Relaxed structures: CaAg2S2

Hydrostatic pressure was applied to CaAg2S2. The atoms and the lattice relaxed at each pressure.

CaAg2S2 (P-3m1), relaxed in r2SCAN+rVV10 (VASP):
{"group": "P-3m1", "cell": {"a": 4.158, "c": 6.824}, "sites": [["Ag", "2d", "1/3", "2/3", 0.3803], ["Ca", "1a", 0, 0, 0], ["S", "2d", "1/3", "2/3", 0.7753]]}

CaAg2S2 (P-3m1), at 5 GPa, relaxed in HSE06 (VASP):
{"group": "P-3m1", "cell": {"a": 4.112, "c": 6.661}, "sites": [["Ag", "2d", "1/3", "2/3", 0.3745], ["Ca", "1a", 0, 0, 0], ["S", "2d", "1/3", "2/3", 0.776]]}

CaAg2S2 (P-3m1), at 5 GPa, relaxed in PBEsol (VASP):
{"group": "P-3m1", "cell": {"a": 4.055, "c": 6.549}, "sites": [["Ag", "2d", "1/3", "2/3", 0.374], ["Ca", "1a", 0, 0, 0], ["S", "2d", "1/3", "2/3", 0.7751]]}

CaAg2S2 (P-3m1), at 5 GPa, relaxed in r2SCAN (VASP):
{"group": "P-3m1", "cell": {"a": 4.095, "c": 6.691}, "sites": [["Ag", "2d", "1/3", "2/3", 0.3779], ["Ca", "1a", 0, 0, 0], ["S", "2d", "1/3", "2/3", 0.7768]]}

CaAg2S2 (P-3m1), at 10 GPa, relaxed in HSE06 (VASP):
{"group": "P-3m1", "cell": {"a": 4.047, "c": 6.52}, "sites": [["Ag", "2d", "1/3", "2/3", 0.3734], ["Ca", "1a", 0, 0, 0], ["S", "2d", "1/3", "2/3", 0.7779]]}

CaAg2S2 (P-3m1), at 10 GPa, relaxed in PBEsol (VASP):
{"group": "P-3m1", "cell": {"a": 3.999, "c": 6.417}, "sites": [["Ag", "2d", "1/3", "2/3", 0.3725], ["Ca", "1a", 0, 0, 0], ["S", "2d", "1/3", "2/3", 0.7773]]}

CaAg2S2 (P-3m1), at 10 GPa, relaxed in r2SCAN (VASP):
{"group": "P-3m1", "cell": {"a": 4.034, "c": 6.553}, "sites": [["Ag", "2d", "1/3", "2/3", 0.3761], ["Ca", "1a", 0, 0, 0], ["S", "2d", "1/3", "2/3", 0.7783]]}

CaAg2S2 (P-3m1), at 20 GPa, relaxed in HSE06 (VASP):
{"group": "P-3m1", "cell": {"a": 3.955, "c": 6.3}, "sites": [["Ag", "2d", "1/3", "2/3", 0.3713], ["Ca", "1a", 0, 0, 0], ["S", "2d", "1/3", "2/3", 0.7808]]}

CaAg2S2 (P-3m1), at 20 GPa, relaxed in PBEsol (VASP):
{"group": "P-3m1", "cell": {"a": 3.916, "c": 6.209}, "sites": [["Ag", "2d", "1/3", "2/3", 0.3701], ["Ca", "1a", 0, 0, 0], ["S", "2d", "1/3", "2/3", 0.7807]]}

CaAg2S2 (P-3m1), at 20 GPa, relaxed in r2SCAN (VASP):
{"group": "P-3m1", "cell": {"a": 3.946, "c": 6.335}, "sites": [["Ag", "2d", "1/3", "2/3", 0.3732], ["Ca", "1a", 0, 0, 0], ["S", "2d", "1/3", "2/3", 0.7809]]}

CaAg2S2 (P-3m1), at 20 GPa, relaxed in r2SCAN+rVV10 (VASP):
{"group": "P-3m1", "cell": {"a": 3.936, "c": 6.312}, "sites": [["Ag", "2d", "1/3", "2/3", 0.3731], ["Ca", "1a", 0, 0, 0], ["S", "2d", "1/3", "2/3", 0.7813]]}
